Relaxed structures from a DFT study of the reaction GeH4(g) → GeH3* + H* (dissociative adsorption) at the two atoms of one dimer (bare Si and bare Si) on clean Si(001)-2×1, strained by −1.5% in its plane

They can include metastable forms and reference structures, such as a clean host or a free molecule. Learned potentials proposed many of the starting structures, and made any amorphous part.

A slab (GeH36Si112), relaxed in r2SCAN+rVV10 with the first 64 atoms held:
149
Lattice="15.1441 0 0 0 15.1441 0 0 0 25" pbc="T T F"
H 1.893 0.771 6
H 5.679 0.771 6
H 9.465 0.771 6
H 13.251 0.771 6
H 1.893 3.015 6
H 5.679 3.015 6
H 9.465 3.015 6
H 13.251 3.015 6
H 1.893 4.557 6
H 5.679 4.557 6
H 9.465 4.557 6
H 13.251 4.557 6
H 1.893 6.801 6
H 5.679 6.801 6
H 9.465 6.801 6
H 13.251 6.801 6
H 1.893 8.343 6
H 5.679 8.343 6
H 9.465 8.343 6
H 13.251 8.343 6
H 1.893 10.587 6
H 5.679 10.587 6
H 9.465 10.587 6
H 13.251 10.587 6
H 1.893 12.129 6
H 5.679 12.129 6
H 9.465 12.129 6
H 13.251 12.129 6
H 1.893 14.373 6
H 5.679 14.373 6
H 9.465 14.373 6
H 13.251 14.373 6
Si 1.893 1.893 6.98
Si 5.679 1.893 6.98
Si 9.465 1.893 6.98
Si 13.251 1.893 6.98
Si 1.893 5.679 6.98
Si 5.679 5.679 6.98
Si 9.465 5.679 6.98
Si 13.251 5.679 6.98
Si 1.893 9.465 6.98
Si 5.679 9.465 6.98
Si 9.465 9.465 6.98
Si 13.251 9.465 6.98
Si 1.893 13.251 6.98
Si 5.679 13.251 6.98
Si 9.465 13.251 6.98
Si 13.251 13.251 6.98
Si 0 1.893 8.354
Si 3.786 1.893 8.354
Si 7.572 1.893 8.354
Si 11.358 1.893 8.354
Si 0 5.679 8.354
Si 3.786 5.679 8.354
Si 7.572 5.679 8.354
Si 11.358 5.679 8.354
Si 0 9.465 8.354
Si 3.786 9.465 8.354
Si 7.572 9.465 8.354
Si 11.358 9.465 8.354
Si 0 13.251 8.354
Si 3.786 13.251 8.354
Si 7.572 13.251 8.354
Si 11.358 13.251 8.354
Si 3.851 0 9.726
Si 7.555 0 9.726
Si 11.419 0 9.727
Si 15.126 0 9.726
Si 3.806 3.787 9.727
Si 7.511 3.787 9.728
Si 11.374 3.784 9.723
Si 15.081 3.786 9.725
Si 3.85 7.572 9.725
Si 7.554 7.572 9.725
Si 11.422 7.572 9.722
Si 15.126 7.572 9.725
Si 3.806 11.358 9.727
Si 7.511 11.357 9.728
Si 11.374 11.36 9.723
Si 15.08 11.359 9.725
Si 1.921 0 11.001
Si 9.49 0 11.006
Si 1.866 3.787 11.002
Si 9.441 3.785 11.005
Si 1.921 7.572 11
Si 9.494 7.572 10.996
Si 1.866 11.358 11.001
Si 9.441 11.358 11.004
Si 5.709 0 11.195
Si 13.279 0 11.195
Si 5.652 3.79 11.199
Si 13.219 3.783 11.189
Si 5.707 7.572 11.193
Si 13.28 7.572 11.19
Si 5.652 11.355 11.199
Si 13.219 11.361 11.189
Si 1.892 1.893 12.347
Si 1.889 5.681 12.348
Si 9.467 5.68 12.338
Si 1.89 9.464 12.348
Si 9.467 9.464 12.339
Si 1.892 13.251 12.347
Si 9.462 1.893 12.352
Si 9.462 13.25 12.351
Si 5.68 1.894 12.615
Si 13.246 1.893 12.613
Si 5.684 5.685 12.62
Si 13.239 5.675 12.603
Si 5.684 9.459 12.62
Si 13.239 9.469 12.603
Si 5.68 13.251 12.615
Si 13.246 13.251 12.614
Si 3.689 1.781 13.89
Si 11.258 1.784 13.895
Si 0.094 2.003 13.889
Si 7.666 2.007 13.898
Si 0.081 5.555 13.879
Si 7.694 5.585 13.87
Si 3.686 5.793 13.891
Si 11.256 5.804 13.886
Si 11.257 9.341 13.886
Si 3.687 9.354 13.891
Si 0.082 9.586 13.878
Si 7.694 9.558 13.871
Si 0.094 13.138 13.889
Si 7.667 13.136 13.897
Si 3.689 13.366 13.89
Si 11.257 13.362 13.894
Si 0.988 -0.001 14.629
Si 8.558 0 14.636
Si 2.795 3.785 14.628
Si 10.37 3.797 14.622
Si 0.946 7.57 14.609
Si 10.369 11.349 14.622
Si 2.795 11.361 14.628
Si 8.511 7.572 14.796
Si 3.203 0.001 15.39
Si 10.773 0.001 15.39
Si 0.579 3.785 15.386
Si 8.155 3.804 15.374
Si 3.149 7.573 15.374
Si 10.823 7.573 15.422
Si 8.155 11.34 15.373
Si 0.58 11.356 15.386
H 7.963 7.572 16.492
H 5.846 6.289 16.624
H 5.838 8.842 16.629
Ge 6.479 7.567 17.13
H 6.759 7.565 18.622
